Relaxed surfaces of Cu3SbTe4 (I-42m)

Miller indices refer to the conventional cell with roughly a = 6.1 Å, c = 12.2 Å. A slab's termination, or an adsorbate's site, needn't be the most stable one. Unless it was free, the lattice is the bulk crystal's, which may come from another functional.

A (112) slab (9 Cu, 3 Sb and 12 Te atoms), relaxed in RPBE with the first 8 atoms held:
24
Lattice="7.5841 0 0 0 8.7919 0 0 0 22.4165" pbc="T T F"
Te 1.121 2.025 10.722
Te 5.229 4.396 10.734
Te 1.121 6.767 10.722
Te 5.029 0 11.016
Cu 2.488 0 11.694
Cu 6.28 2.198 11.694
Sb 2.488 4.396 11.694
Cu 6.28 6.594 11.694
Te 3.657 2.325 7.136
Te 3.657 6.467 7.136
Te 0.122 0 7.24
Te 7.528 4.396 7.509
Sb 4.987 0 8.128
Cu 1.209 2.226 8.098
Cu 4.998 4.396 8.089
Cu 1.209 6.566 8.098
Te 2.458 0 14.338
Te 6.189 2.239 14.328
Te 6.189 6.553 14.328
Te 2.461 4.396 14.739
Cu 3.686 2.176 14.788
Cu 7.506 4.396 14.752
Cu 3.686 6.615 14.788
Sb 7.474 0 15.614

A (112) slab with H added as an adsorbate (9 Cu, 1 H, 3 Sb and 12 Te atoms), relaxed in RPBE with the first 16 atoms held:
25
Lattice="7.5841 0 0 0 8.7919 0 0 0 22.4165" pbc="T T F"
Sb 7.474 0 5.553
Cu 3.686 2.176 6.379
Te 2.461 4.396 6.428
Cu 7.506 4.396 6.415
Cu 3.686 6.615 6.379
Te 2.458 0 6.828
Te 6.189 2.239 6.839
Te 6.189 6.553 6.839
Cu 2.488 0 9.472
Cu 6.28 2.198 9.472
Sb 2.488 4.396 9.472
Cu 6.28 6.594 9.472
Te 5.029 0 10.15
Te 1.121 2.025 10.444
Te 5.229 4.396 10.432
Te 1.121 6.767 10.444
Sb 5.031 0 13.046
Cu 1.306 2.164 13.078
Cu 4.962 4.396 13.069
Cu 1.307 6.627 13.078
Te 0 4.395 13.684
Te 0.154 -0.001 13.953
Te 3.712 2.308 14.074
Te 3.713 6.483 14.075
H 7.524 4.395 15.367

A (112) slab with H added as an adsorbate (9 Cu, 1 H, 3 Sb and 12 Te atoms), relaxed in RPBE with the first 16 atoms held:
25
Lattice="7.5841 0 0 0 8.7919 0 0 0 22.4165" pbc="T T F"
Sb 7.474 0 5.553
Cu 3.686 2.176 6.379
Te 2.461 4.396 6.428
Cu 7.506 4.396 6.415
Cu 3.686 6.615 6.379
Te 2.458 0 6.828
Te 6.189 2.239 6.839
Te 6.189 6.553 6.839
Cu 2.488 0 9.472
Cu 6.28 2.198 9.472
Sb 2.488 4.396 9.472
Cu 6.28 6.594 9.472
Te 5.029 0 10.15
Te 1.121 2.025 10.444
Te 5.229 4.396 10.432
Te 1.121 6.767 10.444
Sb 5 0.009 13.05
Cu 1.49 1.879 12.988
H 0.53 3.416 13.117
Cu 4.965 4.496 13.076
Cu 1.18 6.649 13.088
Te 0.084 0.011 14.049
Te 3.768 2.342 14.086
Te 7.392 4.673 14.086
Te 3.607 6.52 14.053

A (112) slab with OH added as an adsorbate (9 Cu, 1 H, 1 O, 3 Sb and 12 Te atoms), relaxed in RPBE with the first 16 atoms held:
26
Lattice="7.5841 0 0 0 8.7919 0 0 0 22.4165" pbc="T T F"
Sb 7.474 0 5.553
Cu 3.686 2.176 6.379
Te 2.461 4.396 6.428
Cu 7.506 4.396 6.415
Cu 3.686 6.615 6.379
Te 2.458 0 6.828
Te 6.189 2.239 6.839
Te 6.189 6.553 6.839
Cu 2.488 0 9.472
Cu 6.28 2.198 9.472
Sb 2.488 4.396 9.472
Cu 6.28 6.594 9.472
Te 5.029 0 10.15
Te 1.121 2.025 10.444
Te 5.229 4.396 10.432
Te 1.121 6.767 10.444
Sb 5.027 0.003 13.046
Cu 1.303 2.194 13.073
Cu 4.997 4.397 13.062
Cu 1.289 6.62 13.071
Te 0.008 4.397 13.669
Te 0.153 0.01 13.955
Te 3.72 2.316 14.076
Te 3.712 6.475 14.07
O 0.012 4.289 15.694
H 7.061 5.038 16.015

A (112) slab with OH added as an adsorbate (9 Cu, 1 H, 1 O, 3 Sb and 12 Te atoms), relaxed in RPBE with the first 16 atoms held:
26
Lattice="7.5841 0 0 0 8.7919 0 0 0 22.4165" pbc="T T F"
Te 3.657 2.325 5.886
Te 3.657 6.467 5.886
Te 0.122 0 5.99
Te 7.528 4.396 6.259
Cu 1.209 2.226 6.848
Cu 4.998 4.396 6.839
Cu 1.209 6.566 6.848
Sb 4.987 0 6.878
Te 1.121 2.025 9.472
Te 5.229 4.396 9.484
Te 1.121 6.767 9.472
Te 5.029 0 9.766
Cu 2.488 0 10.444
Cu 6.28 2.198 10.444
Sb 2.488 4.396 10.444
Cu 6.28 6.594 10.444
Te 2.294 -0.001 13.028
Te 6.12 2.224 13.08
Te 6.12 6.568 13.081
Cu 3.589 2.137 13.377
Te 2.383 4.396 13.415
Cu 3.589 6.654 13.378
Cu 7.418 4.396 13.486
Sb 6.922 0 14.794
H 4.418 0.009 15.333
O 5.223 0.003 15.886

A (112) slab (9 Cu, 3 Sb and 12 Te atoms), relaxed in r2SCAN with the first 8 atoms held:
24
Lattice="7.4112 0 0 0 8.5982 0 0 0 22.2347" pbc="T T F"
Te 1.088 1.979 10.642
Te 1.088 6.62 10.642
Te 5.105 4.299 10.653
Te 4.907 0 10.932
Cu 2.424 0 11.593
Cu 6.129 2.15 11.593
Sb 2.424 4.299 11.593
Cu 6.129 6.449 11.593
Te 3.571 2.279 7.134
Te 3.571 6.32 7.134
Te 0.132 0 7.225
Te 7.355 4.299 7.47
Sb 4.879 0 8.105
Cu 1.178 2.18 8.083
Cu 4.89 4.299 8.076
Cu 1.178 6.419 8.083
Te 2.384 0 14.174
Te 6.029 2.194 14.158
Te 6.029 6.404 14.158
Cu 7.317 4.299 14.545
Cu 3.583 2.128 14.584
Te 2.385 4.299 14.59
Cu 3.583 6.47 14.584
Sb 7.281 0 15.445

A (112) slab (9 Cu, 3 Sb and 12 Te atoms), relaxed in r2SCAN with the first 12 atoms held:
24
Lattice="7.4112 0 0 0 8.5982 0 0 0 22.2347" pbc="T T F"
Te 3.571 2.279 5.884
Te 3.571 6.32 5.884
Te 0.132 0 5.975
Te 7.355 4.299 6.22
Cu 1.178 2.18 6.833
Cu 4.89 4.299 6.826
Cu 1.178 6.419 6.833
Sb 4.879 0 6.855
Te 1.088 1.979 9.392
Te 5.105 4.299 9.403
Te 1.088 6.62 9.392
Te 4.907 0 9.682
Cu 2.403 0 10.311
Cu 6.146 2.153 10.321
Cu 6.146 6.445 10.321
Sb 2.428 4.299 10.467
Te 2.394 0 12.898
Te 6.035 2.198 12.89
Te 6.035 6.4 12.89
Cu 7.326 4.299 13.322
Cu 3.587 2.131 13.354
Cu 3.587 6.468 13.354
Te 2.388 4.299 13.495
Sb 7.288 0 14.172

A (112) slab with OH added as an adsorbate (9 Cu, 1 H, 1 O, 3 Sb and 12 Te atoms), relaxed in r2SCAN with the first 12 atoms held:
26
Lattice="7.4112 0 0 0 8.5982 0 0 0 22.2347" pbc="T T F"
Sb 7.281 0 5.54
Cu 3.583 2.128 6.401
Te 2.385 4.299 6.394
Cu 7.317 4.299 6.44
Cu 3.583 6.47 6.401
Te 2.384 0 6.811
Te 6.029 2.194 6.826
Te 6.029 6.404 6.826
Cu 2.424 0 9.392
Cu 6.129 2.15 9.392
Sb 2.424 4.299 9.392
Cu 6.129 6.449 9.392
Te 4.895 0 10.057
Te 5.087 4.299 10.313
Te 1.092 1.994 10.364
Te 1.09 6.606 10.363
Sb 4.909 0.005 12.889
Cu 1.262 2.159 12.933
Cu 4.887 4.298 12.884
Cu 1.249 6.462 12.927
Te 7.396 4.301 13.498
Te 0.151 0.01 13.791
Te 3.633 2.273 13.905
Te 3.627 6.327 13.895
O 7.324 4.227 15.483
H 6.667 4.871 15.776

A (112) slab with OH added as an adsorbate (9 Cu, 1 H, 1 O, 3 Sb and 12 Te atoms), relaxed in r2SCAN with the first 12 atoms held:
26
Lattice="7.4112 0 0 0 8.5982 0 0 0 22.2347" pbc="T T F"
Te 3.571 2.279 5.884
Te 3.571 6.32 5.884
Te 0.132 0 5.975
Te 7.355 4.299 6.22
Cu 1.178 2.18 6.833
Cu 4.89 4.299 6.826
Cu 1.178 6.419 6.833
Sb 4.879 0 6.855
Te 1.088 1.979 9.392
Te 5.105 4.299 9.403
Te 1.088 6.62 9.392
Te 4.907 0 9.682
Cu 6.15 2.146 10.336
Cu 6.15 6.453 10.337
Cu 2.407 0 10.356
Sb 2.424 4.299 10.441
Te 2.182 -0.001 12.885
Te 5.96 2.176 12.904
Te 5.959 6.422 12.905
Cu 3.477 2.089 13.195
Cu 3.477 6.508 13.196
Cu 7.224 4.299 13.291
Te 2.303 4.298 13.363
Sb 6.678 0 14.63
H 4.167 0.003 14.957
O 4.932 0 15.554

A (112) slab with OH added as an adsorbate (9 Cu, 1 H, 1 O, 3 Sb and 12 Te atoms), relaxed in r2SCAN with the first 12 atoms held:
26
Lattice="7.4112 0 0 0 8.5982 0 0 0 22.2347" pbc="T T F"
Te 3.571 2.279 5.884
Te 3.571 6.32 5.884
Te 0.132 0 5.975
Te 7.355 4.299 6.22
Cu 1.178 2.18 6.833
Cu 4.89 4.299 6.826
Cu 1.178 6.419 6.833
Sb 4.879 0 6.855
Te 1.088 1.979 9.392
Te 5.105 4.299 9.403
Te 1.088 6.62 9.392
Te 4.907 0 9.682
Cu 6.142 2.141 10.246
Cu 2.394 0.007 10.35
Cu 6.152 6.45 10.363
Sb 2.439 4.285 10.466
Te 6.084 2.401 12.763
Te 2.187 8.586 12.894
Te 5.997 6.488 12.958
Cu 3.488 6.477 13.239
Cu 0.019 4.447 13.266
Te 2.494 4.164 13.45
Cu 3.716 1.884 13.689
Sb 6.827 0.234 14.389
O 4.804 0.7 14.99
H 4.311 8.522 15.286

A (112) slab with O2H added as an adsorbate (9 Cu, 1 H, 2 O, 3 Sb and 12 Te atoms), relaxed in r2SCAN with the first 12 atoms held:
27
Lattice="7.4112 0 0 0 8.5982 0 0 0 22.2347" pbc="T T F"
Sb 7.281 0 5.54
Cu 3.583 2.128 6.401
Te 2.385 4.299 6.394
Cu 7.317 4.299 6.44
Cu 3.583 6.47 6.401
Te 2.384 0 6.811
Te 6.029 2.194 6.826
Te 6.029 6.404 6.826
Cu 2.424 0 9.392
Cu 6.129 2.15 9.392
Sb 2.424 4.299 9.392
Cu 6.129 6.449 9.392
Te 4.894 0 10.064
Te 5.084 4.298 10.329
Te 1.089 6.611 10.349
Te 1.09 1.989 10.355
Sb 4.898 0.007 12.899
Cu 1.27 2.141 12.913
Cu 4.892 4.285 12.924
Cu 1.261 6.452 12.903
Te 7.408 4.297 13.457
Te 0.151 8.597 13.772
Te 3.616 2.266 13.933
Te 3.62 6.328 13.906
O 7.351 4.309 15.49
O 1.288 4.384 15.994
H 1.34 5.319 16.24

A (112) slab with O2H added as an adsorbate (9 Cu, 1 H, 2 O, 3 Sb and 12 Te atoms), relaxed in r2SCAN with the first 12 atoms held:
27
Lattice="7.4112 0 0 0 8.5982 0 0 0 22.2347" pbc="T T F"
Te 3.571 2.279 5.884
Te 3.571 6.32 5.884
Te 0.132 0 5.975
Te 7.355 4.299 6.22
Cu 1.178 2.18 6.833
Cu 4.89 4.299 6.826
Cu 1.178 6.419 6.833
Sb 4.879 0 6.855
Te 1.088 1.979 9.392
Te 5.105 4.299 9.403
Te 1.088 6.62 9.392
Te 4.907 0 9.682
Cu 2.397 0.006 10.343
Cu 6.142 2.14 10.254
Cu 6.153 6.452 10.363
Sb 2.439 4.287 10.466
Te 6.091 2.383 12.774
Te 2.209 0.002 12.888
Te 6.007 6.492 12.954
Cu 3.503 6.486 13.233
Cu 0.007 4.44 13.283
Te 2.487 4.185 13.442
Cu 3.716 1.92 13.676
Sb 6.888 0.213 14.396
O 4.86 0.778 14.953
H 3.718 7.914 15.338
O 4.288 8.451 15.921

A (112) slab with O2H added as an adsorbate (9 Cu, 1 H, 2 O, 3 Sb and 12 Te atoms), relaxed in r2SCAN with the first 12 atoms held:
27
Lattice="7.4112 0 0 0 8.5982 0 0 0 22.2347" pbc="T T F"
Te 3.571 2.279 5.884
Te 3.571 6.32 5.884
Te 0.132 0 5.975
Te 7.355 4.299 6.22
Cu 1.178 2.18 6.833
Cu 4.89 4.299 6.826
Cu 1.178 6.419 6.833
Sb 4.879 0 6.855
Te 1.088 1.979 9.392
Te 5.105 4.299 9.403
Te 1.088 6.62 9.392
Te 4.907 0 9.682
Cu 2.394 0.008 10.325
Cu 6.141 2.141 10.257
Cu 6.155 6.45 10.357
Sb 2.444 4.283 10.481
Te 6.104 2.348 12.785
Te 6.017 6.444 12.941
Te 2.235 8.549 12.86
Cu 0.034 4.404 13.29
Cu 3.523 6.451 13.34
Te 2.511 4.134 13.48
Cu 3.738 1.845 13.69
Sb 6.973 0.153 14.333
O 4.886 0.695 14.948
O 4.303 8.23 15.774
H 4.237 0.088 16.624
